Relaxed structures: Na(110) on HfC(001) (rock salt structure)

The metal film is strained to fit the substrate, and the learned potential PET-MAD placed it. DFT then relaxed the substrate's upper half and the film's two nearest planes, with the rest of the film rigid.

The interface (48 C, 48 Hf and 40 Na atoms), relaxed in r2SCAN+rVV10:
136
Lattice="3.2741 6.5481 0 -16.3703 6.5481 0 0 0 29.5353" pbc="T T F"
C -1.637 1.637 5.5
C -11.459 4.911 5.5
C -8.185 4.911 5.5
C -4.911 4.911 5.5
C -1.637 4.911 5.5
C 1.637 4.911 5.5
C -14.733 8.185 5.5
C -11.459 8.185 5.5
C -8.185 8.185 5.5
C -4.911 8.185 5.5
C -1.637 8.185 5.5
C -11.459 11.459 5.5
Hf 0 0 5.581
Hf -6.548 3.274 5.581
Hf -3.274 3.274 5.581
Hf 0 3.274 5.581
Hf -13.096 6.548 5.581
Hf -9.822 6.548 5.581
Hf -6.548 6.548 5.581
Hf -3.274 6.548 5.581
Hf 0 6.548 5.581
Hf -13.096 9.822 5.581
Hf -9.822 9.822 5.581
Hf -6.548 9.822 5.581
C 0 0 7.819
Hf -1.637 1.637 7.819
C -6.548 3.274 7.819
C -3.274 3.274 7.819
C 0 3.274 7.819
Hf -11.459 4.911 7.819
Hf -8.185 4.911 7.819
Hf -4.911 4.911 7.819
Hf -1.637 4.911 7.819
Hf 1.637 4.911 7.819
C -13.096 6.548 7.819
C -9.822 6.548 7.819
C -6.548 6.548 7.819
C -3.274 6.548 7.819
C 0 6.548 7.819
Hf -14.733 8.185 7.819
Hf -11.459 8.185 7.819
Hf -8.185 8.185 7.819
Hf -4.911 8.185 7.819
Hf -1.637 8.185 7.819
C -13.096 9.822 7.819
C -9.822 9.822 7.819
C -6.548 9.822 7.819
Hf -11.459 11.459 7.819
Hf -0.002 0.001 10.1
Hf -6.55 3.277 10.094
Hf -3.273 3.273 10.094
Hf 0.002 3.273 10.1
C -11.457 4.912 10.14
C -4.912 4.91 10.14
C -1.634 4.911 10.142
Hf -13.098 6.549 10.093
Hf -9.82 6.545 10.093
Hf -6.549 6.547 10.093
Hf -3.274 6.549 10.091
Hf 0.002 6.55 10.095
C -11.46 8.182 10.141
C -8.182 8.183 10.141
C -4.913 8.187 10.141
C -1.636 8.187 10.142
Hf -13.098 9.82 10.095
Hf -9.822 9.821 10.09
Hf -6.547 9.823 10.093
C -11.462 11.458 10.142
C -1.638 1.637 10.153
C -8.185 4.911 10.152
C 1.637 4.911 10.152
C -14.732 8.184 10.152
Hf -11.464 4.91 12.332
Hf -4.905 4.911 12.334
Hf -1.639 4.919 12.335
Hf -11.448 8.179 12.334
Hf -8.184 8.187 12.334
Hf -4.911 8.182 12.334
Hf -1.647 8.189 12.336
Hf -11.457 11.449 12.334
Hf -1.643 1.643 12.358
Hf -8.184 4.91 12.36
Hf 1.637 4.91 12.352
Hf -14.726 8.176 12.358
C -6.552 3.27 12.492
C -3.275 3.283 12.492
C 0.002 3.274 12.497
C -13.095 6.537 12.492
C -6.541 6.546 12.499
C -3.277 6.55 12.462
C 3.271 6.547 12.496
C -9.818 6.551 12.489
C -0.009 6.553 12.503
C -13.088 9.816 12.502
C -9.821 9.819 12.461
C -6.556 9.823 12.499
Na -6.712 3.039 15.072
Na 0.263 3.275 15.06
Na -3.172 3.631 15.075
Na -13.185 6.168 15.074
Na -5.984 6.523 15.068
Na 3.03 6.523 15.062
Na -0.5 6.667 15.078
Na -9.667 6.765 15.054
Na -12.596 9.682 15.07
Na -7.106 9.857 15.075
Na -3.183 6.81 17.79
Na -9.941 9.117 17.854
Na -2.007 1.332 18
Na -14.281 8.254 17.998
Na -11.482 5.744 18.131
Na -7.51 6.239 18.097
Na -5.688 9.438 18.146
Na -4.877 3.603 18.151
Na -0.379 4.571 18.161
Na -12.648 11.571 18.154
Na 0.02 1.386 21.036
Na -6.855 3.35 21.036
Na -2.599 4.005 21.036
Na 1.657 4.66 21.036
Na -9.475 5.969 21.036
Na -5.218 6.624 21.036
Na -0.962 7.279 21.036
Na -12.094 8.589 21.036
Na -7.838 9.243 21.036
Na -10.457 11.863 21.036
Na -2.108 1.058 24.012
Na -4.727 3.678 24.012
Na -0.471 4.332 24.012
Na -11.603 5.642 24.012
Na -7.347 6.297 24.012
Na -3.09 6.952 24.012
Na -14.222 8.261 24.012
Na -9.966 8.916 24.012
Na -5.71 9.571 24.012
Na -12.585 11.535 24.012

The strained film alone (40 Na atoms), relaxed in r2SCAN+rVV10:
40
Lattice="3.2741 6.5481 0 -16.3703 6.5481 0 0 0 29.5353" pbc="T T F"
Na 0.734 3.307 15.018
Na 2.621 6.445 15.017
Na -13.374 6.116 15.142
Na -11.931 9.484 15.108
Na -6.926 3.338 15.199
Na -2.942 3.671 15.199
Na -9.453 6.404 15.157
Na -5.402 6.651 15.172
Na -1.094 6.841 15.168
Na -7.716 9.639 15.158
Na -2.014 1.306 18.028
Na -14.272 8.27 18.015
Na -0.398 4.575 18.106
Na -11.531 5.728 18.131
Na -7.407 6.277 18.104
Na -3.196 6.897 18.056
Na -9.926 9.021 18.051
Na -5.736 9.544 18.123
Na -12.629 11.55 18.094
Na -4.842 3.626 18.15
Na 0.02 1.386 21.036
Na -6.855 3.35 21.036
Na -2.599 4.005 21.036
Na 1.657 4.66 21.036
Na -9.475 5.969 21.036
Na -5.218 6.624 21.036
Na -0.962 7.279 21.036
Na -12.094 8.589 21.036
Na -7.838 9.243 21.036
Na -10.457 11.863 21.036
Na -2.108 1.058 24.012
Na -4.727 3.678 24.012
Na -0.471 4.332 24.012
Na -11.603 5.642 24.012
Na -7.347 6.297 24.012
Na -3.09 6.952 24.012
Na -14.222 8.261 24.012
Na -9.966 8.916 24.012
Na -5.71 9.571 24.012
Na -12.585 11.535 24.012

The substrate's slab alone (48 C and 48 Hf atoms), relaxed in r2SCAN+rVV10:
96
Lattice="3.2741 6.5481 0 -16.3703 6.5481 0 0 0 29.5353" pbc="T T F"
C -1.637 1.637 5.5
C -11.459 4.911 5.5
C -8.185 4.911 5.5
C -4.911 4.911 5.5
C -1.637 4.911 5.5
C 1.637 4.911 5.5
C -14.733 8.185 5.5
C -11.459 8.185 5.5
C -8.185 8.185 5.5
C -4.911 8.185 5.5
C -1.637 8.185 5.5
C -11.459 11.459 5.5
Hf 0 0 5.581
Hf -6.548 3.274 5.581
Hf -3.274 3.274 5.581
Hf 0 3.274 5.581
Hf -13.096 6.548 5.581
Hf -9.822 6.548 5.581
Hf -6.548 6.548 5.581
Hf -3.274 6.548 5.581
Hf 0 6.548 5.581
Hf -13.096 9.822 5.581
Hf -9.822 9.822 5.581
Hf -6.548 9.822 5.581
C 0 0 7.819
Hf -1.637 1.637 7.819
C -6.548 3.274 7.819
C -3.274 3.274 7.819
C 0 3.274 7.819
Hf -11.459 4.911 7.819
Hf -8.185 4.911 7.819
Hf -4.911 4.911 7.819
Hf -1.637 4.911 7.819
Hf 1.637 4.911 7.819
C -13.096 6.548 7.819
C -9.822 6.548 7.819
C -6.548 6.548 7.819
C -3.274 6.548 7.819
C 0 6.548 7.819
Hf -14.733 8.185 7.819
Hf -11.459 8.185 7.819
Hf -8.185 8.185 7.819
Hf -4.911 8.185 7.819
Hf -1.637 8.185 7.819
C -13.096 9.822 7.819
C -9.822 9.822 7.819
C -6.548 9.822 7.819
Hf -11.459 11.459 7.819
Hf 0 0 10.105
C -1.637 1.637 10.131
Hf -6.548 3.274 10.105
Hf -3.274 3.274 10.105
Hf 0 3.274 10.105
C -11.459 4.911 10.131
C -8.185 4.911 10.131
C -4.911 4.911 10.131
C -1.637 4.911 10.131
C 1.637 4.911 10.131
Hf -13.096 6.548 10.105
Hf -9.822 6.548 10.105
Hf -6.548 6.548 10.105
Hf -3.274 6.548 10.105
Hf 0 6.548 10.105
C -14.733 8.185 10.131
C -11.459 8.185 10.131
C -8.185 8.185 10.131
C -4.911 8.185 10.131
C -1.637 8.185 10.131
Hf -13.096 9.822 10.105
Hf -9.822 9.822 10.105
Hf -6.548 9.822 10.105
C -11.459 11.459 10.131
C 0 0 12.436
Hf -1.637 1.637 12.357
C -6.548 3.274 12.436
C -3.274 3.274 12.436
C 0 3.274 12.436
Hf -11.459 4.911 12.357
Hf -8.185 4.911 12.357
Hf -4.911 4.911 12.357
Hf -1.637 4.911 12.357
Hf 1.637 4.911 12.357
C -13.097 6.548 12.436
C -9.823 6.548 12.436
C -6.548 6.548 12.436
C -3.274 6.548 12.436
C 0 6.548 12.436
Hf -14.733 8.185 12.357
Hf -11.459 8.185 12.357
Hf -8.185 8.185 12.357
Hf -4.911 8.185 12.357
Hf -1.637 8.185 12.357
C -13.097 9.822 12.436
C -9.823 9.822 12.436
C -6.548 9.822 12.436
Hf -11.459 11.459 12.357

The strained film alone (40 Na atoms), relaxed in r2SCAN+rVV10:
40
Lattice="3.2741 6.5481 0 -16.3703 6.5481 0 0 0 29.5353" pbc="T T F"
Na 0.188 1.328 14.796
Na -6.688 3.293 14.796
Na -2.432 3.948 14.796
Na 1.825 4.603 14.796
Na -9.307 5.912 14.796
Na -5.051 6.567 14.796
Na -0.794 7.222 14.796
Na -11.926 8.531 14.796
Na -7.67 9.186 14.796
Na -10.289 11.806 14.796
Na -1.943 0.998 17.723
Na -4.562 3.617 17.723
Na -0.306 4.272 17.723
Na -11.438 5.582 17.723
Na -7.181 6.236 17.723
Na -2.925 6.891 17.723
Na -14.057 8.201 17.723
Na -9.801 8.856 17.723
Na -5.544 9.511 17.723
Na -12.42 11.475 17.723
Na 0.186 1.327 20.702
Na -6.689 3.291 20.702
Na -2.433 3.946 20.702
Na 1.823 4.601 20.702
Na -9.309 5.91 20.702
Na -5.052 6.565 20.702
Na -0.796 7.22 20.702
Na -11.928 8.53 20.702
Na -7.671 9.184 20.702
Na -10.291 11.804 20.702
Na -1.942 0.999 23.678
Na -4.561 3.619 23.678
Na -0.305 4.273 23.678
Na -11.437 5.583 23.678
Na -7.18 6.238 23.678
Na -2.924 6.893 23.678
Na -14.056 8.202 23.678
Na -9.8 8.857 23.678
Na -5.543 9.512 23.678
Na -12.419 11.476 23.678
